Relaxed structures: SrInP

The outermost plane of Sr on both faces of a (100) film of SrInP was replaced by Ca, Ba or Eu. The film has 12 atoms in its cell. They relaxed, at the in-plane lattice that an earlier step gave it.

A (100) film of SrInP, about 7 Å thick (on the ordered crystal's own axes), relaxed in PBEsol (VASP):
12
Lattice="4.7075 0 0 0 9.2709 0 0 0 18.8995" pbc="T T F"
P 3.531 7.735 6.59
Sr 3.531 1.262 6.766
In 1.177 3.883 7.478
In 3.531 5.488 7.496
Sr 1.177 7.825 8.534
P 1.177 1.619 8.614
P 3.531 6.254 10.285
Sr 3.531 3.19 10.366
In 1.177 0.853 11.403
In 3.531 8.518 11.421
Sr 1.177 5.898 12.133
P 1.177 3.1 12.309

A (100) film of SrInP, about 7 Å thick (on the ordered crystal's own axes), relaxed in WC (SIESTA):
12
Lattice="4.7075 0 0 0 9.2709 0 0 0 18.8995" pbc="T T F"
P 3.531 7.751 6.545
Sr 3.531 1.27 6.764
In 1.177 3.868 7.405
In 3.531 5.486 7.46
Sr 1.177 7.824 8.529
P 1.177 1.614 8.636
P 3.531 6.25 10.264
Sr 3.531 3.189 10.37
In 1.177 0.85 11.439
In 3.531 8.504 11.494
Sr 1.177 5.905 12.135
P 1.177 3.115 12.354

A (100) film of SrInP, about 7 Å thick (on the ordered crystal's own axes), with Ca for the outermost Sr, relaxed in PBEsol (VASP):
12
Lattice="4.7075 0 0 0 9.2709 0 0 0 18.7208" pbc="T T F"
P 3.531 7.787 6.542
Ca 3.531 1.156 6.898
In 1.177 3.899 7.374
In 3.531 5.514 7.395
P 1.177 1.624 8.474
Sr 1.177 7.833 8.461
P 3.531 6.26 10.247
Sr 3.531 3.197 10.259
In 1.177 0.878 11.326
In 3.531 8.535 11.347
Ca 1.177 5.791 11.823
P 1.177 3.152 12.179

A (100) film of SrInP, about 7 Å thick (on the ordered crystal's own axes), with Ca for the outermost Sr, relaxed in WC (SIESTA):
12
Lattice="4.7075 0 0 0 9.2709 0 0 0 18.7208" pbc="T T F"
P 3.531 7.804 6.498
Ca 3.531 1.166 6.897
In 1.177 3.874 7.278
In 3.531 5.512 7.365
P 1.177 1.622 8.504
Sr 1.177 7.835 8.458
P 3.531 6.257 10.217
Sr 3.531 3.2 10.263
In 1.177 0.877 11.356
In 3.531 8.51 11.442
Ca 1.177 5.801 11.824
P 1.177 3.168 12.222

A (100) film of SrInP, about 7 Å thick (on the ordered crystal's own axes), with Ba for the outermost Sr, relaxed in PBEsol (VASP):
12
Lattice="4.7075 0 0 0 9.2709 0 0 0 18.7208" pbc="T T F"
Ba 3.531 1.323 6.437
P 3.531 7.712 6.502
In 1.177 3.893 7.469
In 3.531 5.475 7.45
Sr 1.177 7.812 8.444
P 1.177 1.598 8.527
P 3.531 6.234 10.193
Sr 3.531 3.176 10.277
In 1.177 0.84 11.27
In 3.531 8.528 11.251
P 1.177 3.076 12.219
Ba 1.177 5.959 12.284

A (100) film of SrInP, about 7 Å thick (on the ordered crystal's own axes), with Ba for the outermost Sr, relaxed in WC (SIESTA):
12
Lattice="4.7075 0 0 0 9.2709 0 0 0 18.7208" pbc="T T F"
Ba 3.531 1.337 6.431
P 3.531 7.72 6.452
In 1.177 3.881 7.404
In 3.531 5.47 7.412
Sr 1.177 7.811 8.439
P 1.177 1.593 8.548
P 3.531 6.229 10.173
Sr 3.531 3.175 10.282
In 1.177 0.835 11.309
In 3.531 8.516 11.317
P 1.177 3.084 12.269
Ba 1.177 5.973 12.29
